Relaxed surfaces of PBr5 (P4/nmm)

Miller indices refer to the conventional cell with roughly a = 8.6 Å, c = 5.4 Å. A slab's termination, or an adsorbate's site, needn't be the most stable one. Unless it was free, the lattice is the bulk crystal's, which may come from another functional.

A (001) slab (20 Br and 4 P atoms), relaxed in r2SCAN+rVV10:
24
Lattice="8.704 0 0 0 8.704 0 0 0 25.3558" pbc="T T F"
Br 6.528 6.528 7.03
Br 6.528 0.391 8.701
Br 6.528 3.961 8.701
Br 0.391 6.528 8.701
Br 3.961 6.528 8.701
P 6.528 2.176 9.953
P 2.176 6.528 9.953
Br 4.751 2.176 11.219
Br 8.305 2.176 11.219
Br 2.176 4.751 11.219
Br 2.176 8.305 11.219
Br 6.528 6.528 12.335
Br 2.176 2.176 13.021
Br 6.528 0.399 14.136
Br 6.528 3.953 14.136
Br 0.399 6.528 14.136
Br 3.953 6.528 14.136
P 6.528 2.176 15.403
P 2.176 6.528 15.403
Br 4.743 2.176 16.655
Br 8.313 2.176 16.655
Br 2.176 4.743 16.655
Br 2.176 8.313 16.655
Br 2.176 2.176 18.326

A (101) slab (30 Br and 6 P atoms), relaxed in r2SCAN+rVV10:
36
Lattice="8.704 0 0 0 10.2251 0 0 0 30.5032" pbc="T T F"
Br 6.528 6.398 7.032
Br 0.331 7.366 8.299
Br 4.021 7.366 8.299
P 2.176 7.918 9.356
Br 6.528 4.826 9.536
Br 2.176 10.08 9.651
Br 2.176 6.954 11.318
Br 6.528 1.685 11.399
P 6.528 3.871 11.516
Br 6.528 8.77 11.593
Br 4.739 4.502 12.609
Br 8.317 4.502 12.609
Br 0.385 9.79 13.143
Br 3.967 9.79 13.143
Br 2.176 5.509 14.133
P 2.176 0.198 14.219
Br 2.176 2.384 14.337
Br 6.528 7.403 14.313
Br 6.528 4.286 16.166
Br 2.176 9.492 16.19
P 6.528 6.472 16.285
Br 6.528 1.161 16.371
Br 4.737 7.105 17.361
Br 8.319 7.105 17.361
Br 0.387 2.168 17.894
Br 3.965 2.168 17.894
Br 2.176 8.125 18.91
P 2.176 2.799 18.987
Br 2.176 4.985 19.105
Br 6.528 9.941 19.185
Br 6.528 6.815 20.852
Br 2.176 1.844 20.967
P 6.528 8.977 21.147
Br 4.683 9.529 22.204
Br 8.373 9.529 22.204
Br 2.176 0.272 23.471

A (201) slab (40 Br and 8 P atoms), relaxed in r2SCAN+rVV10:
48
Lattice="8.704 0 0 0 13.8177 0 0 0 28.3826" pbc="T T F"
Br 6.528 2.967 6.817
Br 6.528 7.043 7.35
Br 0.355 8.46 8.161
Br 3.997 8.46 8.161
Br 2.176 11.499 8.27
P 2.176 9.414 8.918
P 6.528 2.865 8.989
Br 6.528 0.752 9.571
Br 4.694 3.823 9.725
Br 8.362 3.823 9.725
Br 6.528 7.053 10.347
Br 6.528 11.577 10.559
Br 2.176 5.035 10.908
Br 2.176 9.413 11.098
Br 0.389 12.871 11.681
Br 3.963 12.871 11.681
Br 2.176 2.123 11.877
P 2.176 0.019 12.481
P 6.528 6.956 12.526
Br 6.528 4.868 13.145
Br 4.74 7.942 13.29
Br 8.316 7.942 13.29
Br 6.528 11.332 13.735
Br 6.528 1.784 14.134
Br 2.176 9.403 14.248
Br 2.176 13.673 14.648
Br 0.388 3.245 15.093
Br 3.964 3.245 15.093
Br 2.176 6.319 15.238
P 2.176 4.231 15.856
P 6.528 11.168 15.901
Br 6.528 9.064 16.505
Br 4.741 12.134 16.702
Br 8.315 12.134 16.702
Br 6.528 1.774 17.285
Br 6.528 6.152 17.474
Br 2.176 13.428 17.824
Br 2.176 4.134 18.035
Br 0.342 7.364 18.658
Br 4.01 7.364 18.658
Br 2.176 10.435 18.812
P 2.176 8.322 19.394
P 6.528 1.773 19.465
Br 6.528 13.506 20.113
Br 4.707 2.726 20.221
Br 8.349 2.726 20.221
Br 2.176 4.144 21.033
Br 2.176 8.22 21.566

A (301) slab (50 Br and 10 P atoms), relaxed in r2SCAN+rVV10:
60
Lattice="8.704 0 0 0 18.3 0 0 0 30.8334" pbc="T T F"
Br 6.528 17 6.92
Br 2.176 3.217 7.018
Br 0.335 0.214 7.435
Br 4.017 0.214 7.435
P 2.176 1.271 8.001
Br 6.528 3.336 9.552
Br 2.176 7.954 9.662
Br 6.528 17.22 9.892
Br 0.348 4.959 10.108
Br 4.004 4.959 10.108
Br 2.176 1.601 10.163
P 2.176 6.025 10.683
P 6.528 17.578 12.057
Br 2.176 12.785 12.292
Br 6.528 8.094 12.416
Br 6.528 3.803 12.508
Br 4.744 0.418 12.603
Br 8.312 0.418 12.603
Br 2.176 6.395 12.831
Br 0.361 9.79 12.835
Br 3.991 9.79 12.835
Br 6.528 15.69 13.161
Br 2.176 2.082 13.263
P 2.176 10.889 13.381
P 6.528 4.172 14.66
Br 6.528 13.07 14.987
Br 2.176 17.766 15.085
Br 4.748 5.303 15.213
Br 8.308 5.303 15.213
Br 6.528 8.704 15.307
Br 2.176 11.336 15.526
Br 0.396 14.737 15.621
Br 3.956 14.737 15.621
Br 6.528 2.274 15.749
Br 2.176 6.971 15.846
P 2.176 15.869 16.174
P 6.528 9.151 17.452
Br 6.528 17.958 17.57
Br 2.176 4.351 17.672
Br 4.714 10.25 17.999
Br 8.343 10.25 17.999
Br 6.528 13.646 18.003
Br 0.392 1.323 18.231
Br 3.96 1.323 18.231
Br 2.176 16.237 18.325
Br 2.176 11.946 18.418
Br 6.528 7.255 18.542
P 2.176 2.462 18.776
P 6.528 14.015 20.15
Br 6.528 0.14 20.671
Br 4.7 15.082 20.725
Br 8.356 15.082 20.725
Br 2.176 2.82 20.942
Br 6.528 12.087 21.172
Br 2.176 16.705 21.281
P 6.528 0.469 22.832
Br 4.687 1.526 23.398
Br 8.369 1.526 23.398
Br 6.528 16.823 23.816
Br 2.176 3.041 23.914

A (100) slab (20 Br and 4 P atoms), relaxed in r2SCAN+rVV10:
24
Lattice="5.3658 0 0 0 8.704 0 0 0 30.5265" pbc="T T F"
Br 0.597 6.528 6.852
Br 3.576 4.689 8.689
P 4.773 6.528 8.686
Br 3.576 8.367 8.689
Br 1.911 2.176 8.954
Br 0.76 6.528 10.391
Br 3.788 2.176 11.337
Br 2.774 6.528 12.752
Br 0.981 0.387 13.017
Br 0.981 3.965 13.017
P 5.106 2.176 13.07
Br 3.961 2.176 14.928
Br 1.405 6.528 15.599
Br 4.385 4.739 17.509
P 0.26 6.528 17.457
Br 4.385 8.317 17.509
Br 2.591 2.176 17.774
Br 1.578 6.528 19.189
Br 4.606 2.176 20.135
Br 3.455 6.528 21.572
Br 1.79 0.337 21.838
P 0.593 2.176 21.841
Br 1.79 4.015 21.838
Br 4.769 2.176 23.674

A (111) slab (30 Br and 6 P atoms), relaxed in r2SCAN+rVV10:
36
Lattice="10.2251 0 0 2.8158 9.8297 0 0 0 25.5262" pbc="T T F"
Br 8.42 3.989 6.834
Br 6.154 6.996 6.834
Br 3.443 0.291 8.471
Br 1.228 3.23 8.471
Br 4.357 3.284 8.478
P 9.279 3.1 8.63
P 5.535 8.067 8.63
Br 8.602 1.005 8.818
Br 3.335 7.992 8.818
Br 10.712 8.074 9.308
Br 8.623 4.254 10.358
Br 6.464 7.118 10.358
Br 5.586 1.927 10.997
Br 3.391 4.84 10.997
Br 1.55 1.168 12.627
Br 8.623 1.069 12.661
Br 3.402 7.995 12.661
P 6.452 0.996 12.763
P 2.734 5.929 12.763
Br 7.637 5.757 12.899
Br 10.789 5.856 12.866
Br 8.601 8.759 12.866
Br 5.795 2.085 14.529
Br 3.6 4.997 14.529
Br 10.789 2.671 15.168
Br 5.539 9.637 15.168
Br 11.516 8.68 16.218
Br 10.81 5.919 16.708
Br 8.667 8.762 16.708
P 10.133 3.825 16.896
P 6.467 8.688 16.896
Br 4.83 3.64 17.049
Br 7.958 3.695 17.055
Br 5.744 6.633 17.055
Br 10.992 2.935 18.692
Br 5.849 9.758 18.692

A (110) slab (20 Br and 4 P atoms), relaxed in r2SCAN+rVV10:
24
Lattice="5.3658 0 0 0 12.3094 0 0 0 26.2094" pbc="T T F"
Br 2.017 0 7.554
Br 1.081 4.273 8.698
Br 1.081 8.036 8.698
Br 3.892 1.751 8.792
Br 3.892 10.558 8.792
P 5.228 3.015 10.005
P 5.228 9.294 10.005
Br 1.166 1.819 11.268
Br 4.067 4.348 11.289
Br 4.067 7.961 11.289
Br 1.166 10.49 11.268
Br 3.02 0 13.044
Br 2.346 6.155 13.165
Br 1.299 1.806 14.92
Br 4.2 4.335 14.942
Br 4.2 7.974 14.942
Br 1.299 10.503 14.92
P 0.138 3.14 16.204
P 0.138 9.17 16.204
Br 1.473 4.403 17.418
Br 1.473 7.906 17.418
Br 4.285 1.882 17.512
Br 4.285 10.428 17.512
Br 3.349 6.155 18.655
